Relaxed structures from a DFT study of AlMe3 adsorbed on bare Si(111), with adatoms and rest atoms (2×2)

They can include metastable forms and reference structures, such as a clean host or a free molecule. Learned potentials proposed many of the starting structures, and made any amorphous part.

A slab (AlC3H21Si75), relaxed in r2SCAN+rVV10 with the first 36 atoms held:
100
Lattice="13.3149 0 0 -6.6574 11.531 0 0 0 31" pbc="T T F"
H 2.221 0.004 5
H 8.894 0.004 5.002
H 5.543 1.939 5.002
H 12.199 1.91 5.002
H 2.236 3.848 5.002
H 8.879 3.847 5
H -1.115 5.782 5.002
H 5.541 5.754 5.002
H -4.421 7.691 5.002
H 2.221 7.691 5
H -1.116 9.598 5.002
H 5.543 9.626 5.002
Si 2.219 0 6.497
Si 8.877 0 6.497
Si -1.11 1.922 6.497
Si 5.548 1.922 6.497
Si 2.219 3.844 6.497
Si 8.877 3.844 6.497
Si -1.11 5.766 6.497
Si 5.548 5.766 6.497
Si -4.438 7.687 6.497
Si 2.219 7.687 6.497
Si -1.11 9.609 6.497
Si 5.548 9.609 6.497
Si 0 0 7.282
Si 6.657 0 7.282
Si 3.329 1.922 7.282
Si 9.986 1.922 7.282
Si 0 3.844 7.282
Si 6.657 3.844 7.282
Si -3.329 5.766 7.282
Si 3.329 5.766 7.282
Si 0 7.687 7.282
Si 6.657 7.687 7.282
Si -3.329 9.609 7.282
Si 3.329 9.609 7.282
Si 0.065 0.002 9.626
Si 3.298 1.868 9.626
Si 9.951 1.986 9.625
Si 6.73 3.846 9.625
Si 9.951 5.705 9.625
Si 3.294 5.83 9.625
Si 0.073 7.689 9.625
Si 3.293 9.549 9.625
Si -3.36 9.666 9.626
Si 6.662 0.002 9.668
Si -0.001 3.849 9.668
Si 6.656 7.686 9.668
Si 11.089 0.002 10.068
Si 4.442 3.852 10.068
Si -2.215 7.683 10.068
Si 4.455 0.002 10.509
Si 1.102 1.938 10.509
Si 7.761 1.912 10.52
Si -2.204 3.845 10.52
Si 1.104 5.755 10.52
Si 7.761 5.78 10.52
Si 4.453 7.69 10.52
Si 1.103 9.623 10.52
Si 7.76 9.597 10.509
Si 11.095 0.007 12.331
Si 4.443 3.852 12.33
Si -2.216 7.69 12.331
Si 4.35 0.004 12.911
Si 1.157 1.848 12.911
Si 7.843 2.049 12.925
Si 10.953 3.85 12.925
Si 7.841 5.643 12.925
Si 1.182 5.895 12.925
Si 4.294 7.691 12.925
Si 1.187 9.488 12.925
Si -5.502 9.69 12.911
Si 8.987 0.003 13.454
Si 12.136 1.828 13.46
Si 5.5 2.037 13.459
Si 2.343 3.86 13.458
Si 5.496 5.678 13.452
Si -1.162 5.863 13.453
Si -4.315 7.678 13.459
Si -1.156 9.502 13.459
Si 5.477 9.712 13.459
Si 2.221 0.003 13.897
Si 8.878 3.847 14.036
Si 2.22 7.691 14.037
Si 11.102 0.003 14.746
Si 4.438 3.845 14.745
Si -2.218 7.695 14.746
Al 2.218 0.003 16.514
H -0.239 0.847 16.632
H 4.175 1.715 16.643
H 2.616 2.576 16.63
H -3.935 8.983 16.64
H -2.412 9.905 16.624
H 6.445 10.597 16.621
C 3.143 1.696 17.011
C -3.437 9.886 17.008
C -6.37 11.493 17.003
H 3.19 1.796 18.101
H -3.37 9.794 18.098
H -6.485 11.484 18.093

A slab (AlC3H21Si75), relaxed in r2SCAN+rVV10 with the first 36 atoms held:
100
Lattice="13.3149 0 0 -6.6574 11.531 0 0 0 31" pbc="T T F"
H 2.221 0.004 5
H 8.894 0.004 5.002
H 5.543 1.939 5.002
H 12.199 1.91 5.002
H 2.236 3.848 5.002
H 8.879 3.847 5
H -1.115 5.782 5.002
H 5.541 5.754 5.002
H -4.421 7.691 5.002
H 2.221 7.691 5
H -1.116 9.598 5.002
H 5.543 9.626 5.002
Si 2.219 0 6.497
Si 8.877 0 6.497
Si -1.11 1.922 6.497
Si 5.548 1.922 6.497
Si 2.219 3.844 6.497
Si 8.877 3.844 6.497
Si -1.11 5.766 6.497
Si 5.548 5.766 6.497
Si -4.438 7.687 6.497
Si 2.219 7.687 6.497
Si -1.11 9.609 6.497
Si 5.548 9.609 6.497
Si 0 0 7.282
Si 6.657 0 7.282
Si 3.329 1.922 7.282
Si 9.986 1.922 7.282
Si 0 3.844 7.282
Si 6.657 3.844 7.282
Si -3.329 5.766 7.282
Si 3.329 5.766 7.282
Si 0 7.687 7.282
Si 6.657 7.687 7.282
Si -3.329 9.609 7.282
Si 3.329 9.609 7.282
Si 0.049 0.002 9.608
Si 3.289 1.871 9.629
Si 9.956 1.975 9.616
Si 6.734 3.836 9.633
Si 9.954 5.698 9.633
Si 3.297 5.836 9.633
Si 0.076 7.698 9.633
Si 3.298 9.558 9.616
Si -3.368 9.662 9.629
Si 6.67 0.002 9.671
Si -0.011 3.857 9.664
Si 6.646 7.676 9.663
Si 11.091 0.001 10.073
Si 4.442 3.85 10.071
Si -2.216 7.683 10.071
Si 4.456 0.001 10.493
Si 1.085 1.941 10.485
Si 7.77 1.906 10.536
Si -2.208 3.834 10.533
Si 1.103 5.756 10.52
Si 7.76 5.777 10.52
Si 4.45 7.7 10.534
Si 1.112 9.628 10.536
Si 7.742 9.592 10.483
Si 11.096 0.003 12.301
Si 4.451 3.856 12.344
Si -2.206 7.685 12.344
Si 4.41 0.003 12.899
Si 1.087 1.891 12.876
Si 7.88 2.014 12.946
Si 10.966 3.815 12.943
Si 7.841 5.635 12.929
Si 1.181 5.9 12.929
Si 4.308 7.722 12.944
Si 1.224 9.521 12.946
Si 7.743 9.643 12.874
Si 9.086 0.002 13.533
Si 12.084 1.755 13.535
Si 5.532 2.044 13.47
Si 2.334 3.857 13.456
Si 5.494 5.694 13.452
Si -1.164 5.842 13.451
Si -4.323 7.677 13.455
Si -1.124 9.493 13.47
Si 5.425 9.782 13.536
Si 2.204 0.001 13.678
Si 8.883 3.842 14.035
Si 2.225 7.692 14.036
Si 4.442 3.86 14.744
Si -2.216 7.674 14.744
Si 11.091 0.003 14.966
Al -5.048 11.518 16.063
H 0.838 2.428 16.35
H 7.525 9.064 16.321
C 11.049 0.005 16.847
C 1.363 1.697 16.973
C -5.289 9.8 16.957
H 10.523 0.894 17.199
H 2.336 2.142 17.208
H -4.314 9.369 17.212
H 3.861 10.649 17.201
H 12.052 0.003 17.276
H 0.815 1.6 17.913
H 7.457 9.886 17.887

A slab (AlC3H21Si75), relaxed in r2SCAN+rVV10 with the first 36 atoms held:
100
Lattice="13.3149 0 0 -6.6574 11.531 0 0 0 31" pbc="T T F"
H 2.221 0.004 5
H 8.894 0.004 5.002
H 5.543 1.939 5.002
H 12.199 1.91 5.002
H 2.236 3.848 5.002
H 8.879 3.847 5
H -1.115 5.782 5.002
H 5.541 5.754 5.002
H -4.421 7.691 5.002
H 2.221 7.691 5
H -1.116 9.598 5.002
H 5.543 9.626 5.002
Si 2.219 0 6.497
Si 8.877 0 6.497
Si -1.11 1.922 6.497
Si 5.548 1.922 6.497
Si 2.219 3.844 6.497
Si 8.877 3.844 6.497
Si -1.11 5.766 6.497
Si 5.548 5.766 6.497
Si -4.438 7.687 6.497
Si 2.219 7.687 6.497
Si -1.11 9.609 6.497
Si 5.548 9.609 6.497
Si 0 0 7.282
Si 6.657 0 7.282
Si 3.329 1.922 7.282
Si 9.986 1.922 7.282
Si 0 3.844 7.282
Si 6.657 3.844 7.282
Si -3.329 5.766 7.282
Si 3.329 5.766 7.282
Si 0 7.687 7.282
Si 6.657 7.687 7.282
Si -3.329 9.609 7.282
Si 3.329 9.609 7.282
Si 0.064 0.01 9.628
Si 3.306 1.883 9.609
Si 9.941 1.984 9.633
Si 6.72 3.845 9.614
Si 9.941 5.705 9.633
Si 3.299 5.82 9.614
Si 0.077 7.681 9.633
Si 3.298 9.54 9.633
Si -3.352 9.67 9.628
Si 6.67 0.004 9.668
Si -0.003 3.857 9.668
Si 6.649 7.673 9.668
Si 11.089 0.001 10.071
Si 4.444 3.852 10.062
Si -2.215 7.682 10.071
Si 4.46 0.014 10.493
Si 1.11 1.948 10.493
Si 7.751 1.918 10.535
Si -2.207 3.844 10.521
Si 1.114 5.75 10.534
Si 7.753 5.773 10.535
Si 4.45 7.679 10.536
Si 1.103 9.62 10.521
Si 7.756 9.592 10.476
Si 11.082 -0.001 12.344
Si 4.443 3.85 12.294
Si -2.214 7.676 12.344
Si 4.428 0.04 12.891
Si 1.149 1.936 12.891
Si 7.803 2.052 12.944
Si 10.941 3.851 12.93
Si 7.788 5.627 12.946
Si 1.203 5.864 12.943
Si 4.303 7.638 12.946
Si 1.191 9.48 12.931
Si -5.537 9.63 12.871
Si 8.966 0.011 13.451
Si 12.133 1.832 13.461
Si 5.46 2.124 13.527
Si 2.439 3.873 13.524
Si 5.443 5.59 13.523
Si -1.146 5.849 13.451
Si -4.326 7.643 13.463
Si -1.153 9.502 13.462
Si 5.452 9.684 13.464
Si 2.22 0.005 13.667
Si 8.867 3.843 14.035
Si 2.22 7.68 14.037
Si 11.078 0 14.743
Si -2.211 7.673 14.743
Si 4.462 3.855 14.997
C 2.219 0.006 15.555
H 1.197 0.01 15.939
H 2.735 0.893 15.929
H -3.926 10.653 15.941
Al 4.198 3.948 17.437
H 3.671 6.454 17.605
H 4.475 1.437 17.984
C 4.138 5.713 18.259
C 3.962 2.288 18.436
H 2.897 2.028 18.476
H 5.157 6.068 18.452
H 3.611 5.715 19.217
H 4.3 2.382 19.471

A slab (AlC3H21Si75), relaxed in r2SCAN+rVV10 with the first 36 atoms held:
100
Lattice="13.3149 0 0 -6.6574 11.531 0 0 0 31" pbc="T T F"
H 2.221 0.004 5
H 8.894 0.004 5.002
H 5.543 1.939 5.002
H 12.199 1.91 5.002
H 2.236 3.848 5.002
H 8.879 3.847 5
H -1.115 5.782 5.002
H 5.541 5.754 5.002
H -4.421 7.691 5.002
H 2.221 7.691 5
H -1.116 9.598 5.002
H 5.543 9.626 5.002
Si 2.219 0 6.497
Si 8.877 0 6.497
Si -1.11 1.922 6.497
Si 5.548 1.922 6.497
Si 2.219 3.844 6.497
Si 8.877 3.844 6.497
Si -1.11 5.766 6.497
Si 5.548 5.766 6.497
Si -4.438 7.687 6.497
Si 2.219 7.687 6.497
Si -1.11 9.609 6.497
Si 5.548 9.609 6.497
Si 0 0 7.282
Si 6.657 0 7.282
Si 3.329 1.922 7.282
Si 9.986 1.922 7.282
Si 0 3.844 7.282
Si 6.657 3.844 7.282
Si -3.329 5.766 7.282
Si 3.329 5.766 7.282
Si 0 7.687 7.282
Si 6.657 7.687 7.282
Si -3.329 9.609 7.282
Si 3.329 9.609 7.282
Si 0.073 0.007 9.628
Si 9.935 1.99 9.644
Si -0.038 3.784 9.622
Si 9.948 5.692 9.62
Si 3.38 5.763 9.632
Si 0.03 7.75 9.588
Si -3.366 9.641 9.617
Si 3.3 9.558 9.628
Si 6.681 0.018 9.654
Si 3.335 1.93 9.651
Si 6.665 3.845 9.669
Si 6.677 7.7 9.676
Si 11.098 0.013 10.077
Si 1.087 5.756 10.131
Si -2.231 7.655 10.116
Si -2.201 11.518 10.387
Si 1.124 1.932 10.503
Si -2.208 3.848 10.542
Si 4.448 3.842 10.48
Si 7.764 5.772 10.501
Si 4.456 7.694 10.487
Si -5.546 9.623 10.545
Si 1.11 9.632 10.523
Si 7.75 1.926 10.558
Si 11.091 0.018 12.352
Si 1.091 5.839 12.404
Si -2.171 7.732 12.384
Si 4.415 0.041 12.713
Si 4.462 3.865 12.849
Si 1.124 1.921 12.903
Si 7.883 5.715 12.877
Si 4.449 7.687 12.879
Si 1.111 9.546 12.95
Si 7.777 2.026 12.974
Si 10.987 3.874 12.965
Si -5.436 9.768 12.97
Si 2.147 4.008 13.446
Si 8.994 0.018 13.482
Si 12.13 1.838 13.463
Si -4.289 7.727 13.471
Si -1.21 9.566 13.462
Si 5.512 9.758 13.491
Si 5.635 5.787 13.644
Si -1.069 5.868 13.581
Si 2.189 7.542 13.556
Si 5.482 1.877 13.744
Si 2.363 0.135 13.843
Si 8.869 3.879 14.005
Si 11.09 0.023 14.76
Si -2.241 7.756 14.815
Si 1.145 5.716 14.867
C 5.593 5.756 15.53
Al 4.053 1.03 15.743
H 6.112 4.868 15.897
H 4.564 5.733 15.897
H 6.091 6.637 15.943
H 2.557 3.128 16.209
H -0.88 10.641 16.241
C 3.17 2.439 16.794
C -1.719 11.117 16.753
H -2.42 10.326 17.038
H 3.922 3.037 17.323
H 2.52 1.988 17.552
H 5.33 0.021 17.68
